Relaxed structures: Sc4InS2

In Sc4InS2, one S atom in 8 was replaced by Se or I. All runs used one cell of 28 atoms, in which the atoms and the lattice relaxed.

Sc4InS2 (P21/m), relaxed in r2SCAN:
{"group": "P2_1/m", "cell": {"a": 3.687, "b": 12.635, "c": 6.457, "beta": 106.57}, "sites": [["In", "2e", 0.1044, 0.75, 0.2087], ["S", "4f", 0.366, 0.5564, 0.7319], ["Sc", "2a", 0, 0, 0], ["Sc", "2e", 0.4191, 0.75, 0.838], ["Sc", "4f", 0.2633, 0.1162, 0.5267]]}

Sc4InS2 (P21/m), relaxed in PBEsol:
{"group": "P2_1/m", "cell": {"a": 3.645, "b": 12.518, "c": 6.374, "beta": 106.61}, "sites": [["In", "2e", 0.1058, 0.75, 0.2114], ["S", "4f", 0.3664, 0.5572, 0.7328], ["Sc", "2a", 0, 0, 0], ["Sc", "2e", 0.4196, 0.75, 0.8394], ["Sc", "4f", 0.2633, 0.1144, 0.5265]]}

Sc4InS2 (P21/m), relaxed in HSE06:
{"group": "P2_1/m", "cell": {"a": 3.67, "b": 12.592, "c": 6.464, "beta": 106.47}, "sites": [["In", "2e", 0.1036, 0.75, 0.2071], ["S", "4f", 0.366, 0.5562, 0.7318], ["Sc", "2a", 0, 0, 0], ["Sc", "2e", 0.4177, 0.75, 0.8353], ["Sc", "4f", 0.2633, 0.1162, 0.5266]]}

Se substituting for S in Sc4InS2 (P21/m), 1 in 8, relaxed in r2SCAN:
28
Lattice="-1.8499 6.2128 -0.0106 7.4038 0.0012 -0.0002 -3.7015 0.0211 -12.6765" pbc="T T T"
Se -3.699 4.585 -11.97
S 0.001 4.577 -11.963
Sc -1.797 2.917 -11.187
Sc 1.799 2.917 -11.187
In 0.002 1.286 -9.473
In 3.701 1.326 -9.502
Sc 0.02 5.23 -9.503
Sc -3.72 5.231 -9.44
Sc -1.848 2.952 -7.81
Sc 1.849 2.958 -7.806
S -0.001 4.558 -7.056
S 3.705 4.548 -7.026
Sc -1.849 6.222 -6.348
Sc 1.851 6.218 -6.337
S -1.85 1.673 -5.63
S 1.85 1.671 -5.628
Sc 0.001 3.277 -4.878
Sc 3.701 3.264 -4.862
Sc 1.855 1.005 -3.182
Sc 5.549 1.009 -3.184
In -1.854 4.923 -3.184
In 1.856 4.926 -3.19
Sc 0.009 3.24 -1.547
Sc 3.694 3.288 -1.482
S 1.853 1.67 -0.726
S 5.551 1.707 -0.743
Sc 7.348 0.044 -0.057
Sc 3.758 0.048 -0.046

Se substituting for S in Sc4InS2 (P21/m), 1 in 8, relaxed in PBEsol:
28
Lattice="-1.8292 6.1346 -0.0135 7.3184 0.0004 -0.0003 -3.6588 0.0274 -12.5575" pbc="T T T"
Se -3.657 4.541 -11.847
S 0 4.532 -11.843
Sc -1.775 2.885 -11.109
Sc 1.777 2.888 -11.11
In 0.004 1.291 -9.387
In 3.656 1.33 -9.419
Sc 0.016 5.175 -9.416
Sc -3.676 5.181 -9.347
Sc -1.829 2.918 -7.715
Sc 1.829 2.923 -7.711
S -0.001 4.508 -7.003
S 3.661 4.496 -6.967
Sc -1.828 6.145 -6.29
Sc 1.829 6.141 -6.281
S -1.828 1.648 -5.569
S 1.828 1.646 -5.566
Sc 0.001 3.237 -4.856
Sc 3.659 3.221 -4.839
Sc 1.832 0.983 -3.154
Sc 5.488 0.99 -3.156
In -1.834 4.847 -3.155
In 1.835 4.851 -3.162
Sc 0.012 3.2 -1.512
Sc 3.649 3.248 -1.448
S 5.486 1.683 -0.751
S 1.833 1.642 -0.732
Sc 7.262 0.047 -0.053
Sc 3.716 0.048 -0.044

Se substituting for S in Sc4InS2 (P21/m), 1 in 8, relaxed in HSE06:
28
Lattice="-1.8403 6.2253 -0.0107 7.3681 0.0021 -0.0002 -3.6838 0.021 -12.6284" pbc="T T T"
Se -3.681 4.594 -11.93
S 0.002 4.588 -11.92
Sc -1.787 2.928 -11.144
Sc 1.79 2.924 -11.142
In 3.687 1.319 -9.466
Sc 0.027 5.227 -9.467
In -0.001 1.275 -9.439
Sc -3.707 5.22 -9.406
Sc -1.838 2.959 -7.781
Sc 1.839 2.962 -7.778
S 0.001 4.567 -7.027
S 3.687 4.556 -6.996
Sc -1.84 6.235 -6.324
Sc 1.843 6.232 -6.314
S -1.841 1.677 -5.612
S 1.841 1.674 -5.609
Sc 0.002 3.283 -4.86
Sc 3.683 3.27 -4.844
Sc 1.848 1.024 -3.17
Sc 5.52 1.028 -3.172
In -1.844 4.944 -3.173
In 1.847 4.945 -3.176
Sc 0.008 3.244 -1.541
Sc 3.678 3.294 -1.475
S 1.844 1.676 -0.719
S 5.524 1.711 -0.736
Sc 7.312 0.049 -0.056
Sc 3.74 0.053 -0.044

I substituting for S in Sc4InS2 (P21/m), 1 in 8, relaxed in r2SCAN:
28
Lattice="-1.8596 6.2585 -0.0323 7.4406 0.0007 -0.0043 -3.713 0.068 -12.7601" pbc="T T T"
S 0 4.675 -12.054
I -3.699 4.71 -12.024
Sc -1.683 2.851 -11.245
Sc 1.701 2.872 -11.245
In 3.716 1.394 -9.572
Sc 0.063 5.3 -9.571
In 0.011 1.268 -9.451
Sc -3.787 5.327 -9.349
Sc -1.853 2.997 -7.856
Sc 1.856 3.011 -7.85
S -0.003 4.617 -7.115
S 3.728 4.577 -7.013
Sc -1.859 6.291 -6.404
Sc 1.863 6.271 -6.375
S -1.857 1.705 -5.675
S 1.861 1.691 -5.672
Sc 0.012 3.317 -4.94
Sc 3.712 3.272 -4.89
In 1.884 4.998 -3.253
Sc 1.847 1.004 -3.225
Sc 5.604 1.049 -3.228
In -1.874 4.965 -3.234
Sc 0.041 3.233 -1.681
Sc 3.69 3.342 -1.506
S 1.864 1.677 -0.761
S 5.585 1.83 -0.812
Sc 3.892 0.137 -0.204
Sc 7.272 0.131 -0.19

I substituting for S in Sc4InS2 (P21/m), 1 in 8, relaxed in PBEsol:
28
Lattice="-1.8395 6.1755 -0.0402 7.3564 -0.0005 -0.0048 -3.6699 0.0846 -12.6385" pbc="T T T"
S -0.001 4.638 -11.936
I -3.656 4.679 -11.898
Sc -1.67 2.835 -11.176
Sc 1.687 2.865 -11.177
In 3.666 1.404 -9.502
Sc 0.052 5.24 -9.483
In 0.018 1.289 -9.379
Sc -3.74 5.286 -9.254
Sc -1.839 2.965 -7.765
Sc 1.841 2.978 -7.755
S -0.003 4.563 -7.063
S 3.684 4.525 -6.952
Sc -1.836 6.208 -6.35
Sc 1.838 6.194 -6.323
S -1.833 1.681 -5.619
S 1.837 1.669 -5.612
Sc 3.673 3.224 -4.866
Sc 0.01 3.279 -4.916
Sc 1.826 0.981 -3.199
Sc 5.543 1.033 -3.206
In -1.857 4.884 -3.204
In 1.867 4.923 -3.23
Sc 0.05 3.196 -1.64
Sc 3.641 3.301 -1.478
S 1.847 1.643 -0.772
S 5.52 1.802 -0.825
Sc 3.848 0.133 -0.188
Sc 7.194 0.133 -0.165

I substituting for S in Sc4InS2 (P21/m), 1 in 8, relaxed in HSE06:
28
Lattice="-1.8505 6.2739 -0.0312 7.4067 0.0015 -0.0034 -3.6975 0.0655 -12.7005" pbc="T T T"
I -3.682 4.728 -11.974
S 0 4.688 -12
Sc -1.681 2.866 -11.194
Sc 1.698 2.885 -11.189
In 3.705 1.384 -9.531
Sc 0.076 5.304 -9.528
In 0.004 1.255 -9.42
Sc -3.781 5.317 -9.31
Sc -1.841 3.003 -7.823
Sc 1.841 3.01 -7.818
S -0.003 4.627 -7.08
S 3.71 4.581 -6.981
Sc -1.852 6.303 -6.372
Sc 1.856 6.283 -6.34
S -1.85 1.708 -5.653
S 1.851 1.69 -5.649
Sc 0.016 3.321 -4.918
Sc 3.69 3.273 -4.87
Sc 1.826 1.013 -3.208
Sc 5.589 1.066 -3.212
In -1.87 4.978 -3.218
In 1.878 5.018 -3.234
Sc 0.042 3.239 -1.663
Sc 3.672 3.34 -1.49
S 1.853 1.681 -0.751
S 5.562 1.839 -0.801
Sc 7.24 0.149 -0.178
Sc 3.876 0.158 -0.187
